Relaxed structures from a DFT study of gaseous V(OH)4; name: tetrahydroxovanadium

They can include metastable forms and fragments. An ion may have rearranged or come apart. Learned potentials proposed many of the starting structures.

The neutral form of V(OH)4 (4 H, 4 O and 1 V atoms, doublet), relaxed in ωB97X-D3(BJ):
9
pbc="F F F"
V 0.237 0.088 -0.03
O -0.373 1.373 1.043
H -1.29 1.288 1.326
O -1.201 -0.962 -0.197
H -1.141 -1.756 -0.738
O 0.69 0.741 -1.61
H 0.075 1.258 -2.14
O 1.552 -0.81 0.74
H 1.449 -1.22 1.606

The cation of V(OH)4 (4 H, 4 O and 1 V atoms, charge +1, singlet), relaxed in ωB97X-D3(BJ):
9
pbc="F F F"
V 0 0 -0.001
O -1.273 0.822 0.756
H -1.335 1.449 1.492
O -0.562 -1.558 -0.352
H -0.448 -2.169 -1.096
O 0.477 0.801 -1.416
H 0.059 1.449 -2.003
O 1.358 -0.065 1.008
H 1.725 -0.729 1.612

The anion of V(OH)4 (4 H, 4 O and 1 V atoms, charge -1, triplet), relaxed in ωB97X-D3(BJ):
9
pbc="F F F"
V 0.002 0 0.003
O 0.383 -0.55 1.784
H 0.08 0.081 2.442
O -1.537 1.103 0.185
H -1.628 1.736 -0.531
O -0.058 -1.627 -0.981
H -0.328 -2.379 -0.448
O 1.22 1.078 -0.984
H 1.866 0.558 -1.47
